Relaxed crystal structures

ErNiGe3 (Cmmm), relaxed in r2SCAN:
{"group": "Cmmm", "cell": {"a": 4.053, "b": 21.399, "c": 4.043}, "sites": [["Er", "4i", 0, 0.1684, 0], ["Ni", "4j", 0, 0.3892, 0.5], ["Ge", "4i", 0, 0.4426, 0], ["Ge", "4j", 0, 0.0576, 0.5], ["Ge", "4j", 0, 0.2833, 0.5]]}

PrNiSn3 (Cmmm), relaxed in r2SCAN:
{"group": "Cmmm", "cell": {"a": 4.499, "b": 23.822, "c": 4.472}, "sites": [["Pr", "4i", 0, 0.1689, 0], ["Ni", "4j", 0, 0.3898, 0.5], ["Sn", "4i", 0, 0.44, 0], ["Sn", "4j", 0, 0.0602, 0.5], ["Sn", "4j", 0, 0.2863, 0.5]]}

PrNiSn3 (I4mm), relaxed in r2SCAN:
{"group": "I4mm", "cell": {"a": 4.757, "c": 10.542}, "sites": [["Pr", "2a", 0, 0, 0], ["Ni", "2a", 0, 0, 0.6806], ["Sn", "2a", 0, 0, 0.4466], ["Sn", "4b", 0, 0.5, 0.2624]]}

LaNiPb3 (Cmmm), relaxed in r2SCAN:
{"group": "Cmmm", "cell": {"a": 4.689, "b": 24.706, "c": 4.646}, "sites": [["La", "4i", 0, 0.1703, 0], ["Ni", "4j", 0, 0.3897, 0.5], ["Pb", "4i", 0, 0.4388, 0], ["Pb", "4j", 0, 0.0615, 0.5], ["Pb", "4j", 0, 0.2876, 0.5]]}

YNiSn3 (Cmmm), relaxed in r2SCAN:
{"group": "Cmmm", "cell": {"a": 4.441, "b": 23.642, "c": 4.39}, "sites": [["Y", "4i", 0, 0.1684, 0], ["Ni", "4j", 0, 0.3885, 0.5], ["Sn", "4i", 0, 0.4396, 0], ["Sn", "4j", 0, 0.0608, 0.5], ["Sn", "4j", 0, 0.2861, 0.5]]}

PrNiGe3 (I4mm), relaxed in LDA:
{"group": "I4mm", "cell": {"a": 4.315, "c": 9.489}, "sites": [["Pr", "2a", 0, 0, 0], ["Ni", "2a", 0, 0, 0.6614], ["Ge", "2a", 0, 0, 0.4206], ["Ge", "4b", 0, 0.5, 0.257]]}

YNiPb3 (I4/mmm), relaxed in r2SCAN:
{"group": "I4/mmm", "cell": {"a": 4.521, "c": 25.003}, "sites": [["Y", "4e", 0, 0, 0.1559], ["Ni", "4e", 0, 0, 0.3793], ["Pb", "4e", 0, 0, 0.2781], ["Pb", "8g", 0, 0.5, 0.0608]]}

CeNiGe3 (I4mm), relaxed in LDA:
{"group": "I4mm", "cell": {"a": 4.288, "c": 9.388}, "sites": [["Ce", "2a", 0, 0, 0], ["Ni", "2a", 0, 0, 0.6663], ["Ge", "2a", 0, 0, 0.4247], ["Ge", "4b", 0, 0.5, 0.2594]]}

YNiSn3 (I4/mmm), relaxed in r2SCAN:
{"group": "I4/mmm", "cell": {"a": 4.371, "c": 24.177}, "sites": [["Y", "4e", 0, 0, 0.1549], ["Ni", "4e", 0, 0, 0.3824], ["Sn", "4e", 0, 0, 0.2788], ["Sn", "8g", 0, 0.5, 0.059]]}
